Relaxed surfaces of CoBe3Al2 (R-3m)

Miller indices refer to the conventional cell with roughly a = 4.4 Å, c = 10.8 Å. A slab's termination, or an adsorbate's site, needn't be the most stable one. Unless it was free, the lattice is the bulk crystal's, which may come from another functional.

A (0001) slab (4 Al, 6 Be and 2 Co atoms), relaxed in RPBE with the first 6 atoms held:
12
Lattice="4.4452 0 0 -2.2226 3.8496 0 0 0 20.0591" pbc="T T F"
Be -1.083 1.941 5.831
Be 1.083 1.941 5.831
Be 0 3.818 5.831
Al 0 0 7.192
Co 2.223 1.283 7.628
Al 0 2.566 8.064
Be 1.109 0.64 9.506
Be 3.336 0.64 9.506
Be 2.223 2.569 9.506
Al 0 2.566 11.079
Co 0 0 11.314
Al 2.223 1.283 11.824

A (0001) slab (4 Al, 6 Be and 2 Co atoms), relaxed in RPBE with the first 6 atoms held:
12
Lattice="4.4452 0 0 -2.2226 3.8496 0 0 0 20.0591" pbc="T T F"
Al 2.223 1.283 5.743
Co 0 0 6.255
Al 0 2.566 6.488
Be 1.111 0.642 8.064
Be 3.334 0.642 8.064
Be 2.223 2.566 8.064
Al 0 2.566 9.455
Co 2.223 1.283 9.93
Al 0 0 10.491
Be -1.084 1.941 11.739
Be 1.084 1.941 11.739
Be 0 3.818 11.739

A (0001) slab with Cl added as an adsorbate (12 Al, 18 Be, 1 Cl and 6 Co atoms), relaxed in RPBE with the first 18 atoms held:
37
Lattice="0 7.6992 0 -6.6677 3.8496 0 0 0 20.0591" pbc="T T F"
Al -2.223 1.283 5.743
Al -4.445 5.133 5.743
Al 0 5.133 5.743
Co 0 0 6.255
Co -2.223 3.85 6.255
Co -4.445 7.699 6.255
Al -4.445 2.566 6.488
Al 0 2.566 6.488
Al -2.223 6.416 6.488
Be -1.111 0.642 8.064
Be -2.223 2.566 8.064
Be -5.556 4.491 8.064
Be -3.334 4.491 8.064
Be -1.111 4.491 8.064
Be -4.445 6.416 8.064
Be 0 6.416 8.064
Be -5.556 8.341 8.064
Be -3.334 8.341 8.064
Al -0.006 2.57 9.457
Al -2.217 6.419 9.457
Al -4.445 10.259 9.457
Co -2.223 1.283 9.897
Co 0 5.133 9.897
Co -4.445 5.133 9.989
Al -6.653 3.858 10.513
Al -2.238 3.858 10.513
Al -4.445 7.682 10.513
Be -1.121 1.968 11.724
Be -0.042 3.836 11.724
Be -1.102 5.817 11.723
Be -2.18 7.686 11.724
Be -5.524 9.594 11.724
Be -3.366 9.594 11.723
Be -4.445 3.81 11.869
Be -5.591 5.795 11.867
Be -3.3 5.795 11.869
Cl -4.444 5.132 13.581

A (0001) slab with Cl added as an adsorbate (12 Al, 18 Be, 1 Cl and 6 Co atoms), relaxed in RPBE with the first 18 atoms held:
37
Lattice="0 7.6992 0 -6.6677 3.8496 0 0 0 20.0591" pbc="T T F"
Be -3.362 1.941 5.831
Be -1.083 1.941 5.831
Be -4.445 3.818 5.831
Be 0 3.818 5.831
Be -5.584 5.79 5.831
Be -3.306 5.79 5.831
Be -1.139 5.79 5.831
Be -2.223 7.667 5.831
Be -5.529 9.64 5.831
Al 0 0 7.192
Al -2.223 3.85 7.192
Al -4.445 7.699 7.192
Co -2.223 1.283 7.628
Co -4.445 5.133 7.628
Co 0 5.133 7.628
Al -4.445 2.566 8.064
Al 0 2.566 8.064
Al -2.223 6.416 8.064
Be -1.103 0.637 9.542
Be -2.217 2.575 9.496
Be -5.564 4.486 9.529
Be -3.335 4.487 9.494
Be -1.112 4.493 9.486
Be -4.447 6.416 9.486
Be -5.553 8.344 9.494
Be -3.338 8.332 9.496
Be -6.667 10.274 9.529
Al -6.66 6.429 10.978
Al -2.23 6.403 10.978
Al -4.448 2.568 11.082
Co -2.215 3.838 11.302
Co -4.431 7.699 11.302
Co -6.66 3.845 11.382
Al -0.001 5.088 11.8
Al -4.407 5.156 11.8
Al -2.267 1.309 11.916
Cl -0.864 0.499 13.581

A (0001) slab with OH added as an adsorbate (12 Al, 18 Be, 6 Co, 1 H and 1 O atoms), relaxed in RPBE with the first 18 atoms held:
38
Lattice="0 7.6992 0 -6.6677 3.8496 0 0 0 20.0591" pbc="T T F"
Al -2.223 1.283 5.743
Al -4.445 5.133 5.743
Al 0 5.133 5.743
Co 0 0 6.255
Co -2.223 3.85 6.255
Co -4.445 7.699 6.255
Al -4.445 2.566 6.488
Al 0 2.566 6.488
Al -2.223 6.416 6.488
Be -1.111 0.642 8.064
Be -2.223 2.566 8.064
Be -5.556 4.491 8.064
Be -3.334 4.491 8.064
Be -1.111 4.491 8.064
Be -4.445 6.416 8.064
Be 0 6.416 8.064
Be -5.556 8.341 8.064
Be -3.334 8.341 8.064
Al -0.004 2.569 9.467
Al -2.219 6.418 9.467
Al -4.445 10.261 9.467
Co -2.223 1.283 9.899
Co 0 5.133 9.899
Co -4.445 5.133 9.961
Al -6.656 3.856 10.511
Al -2.234 3.856 10.511
Al -4.445 7.686 10.511
Be -1.12 1.963 11.742
Be -0.037 3.838 11.742
Be -1.103 5.813 11.742
Be -2.185 7.687 11.742
Be -5.527 9.598 11.742
Be -3.363 9.598 11.742
Be -4.445 3.823 11.884
Be -5.58 5.788 11.883
Be -3.31 5.788 11.884
O -4.445 5.133 12.983
H -4.445 5.133 13.956
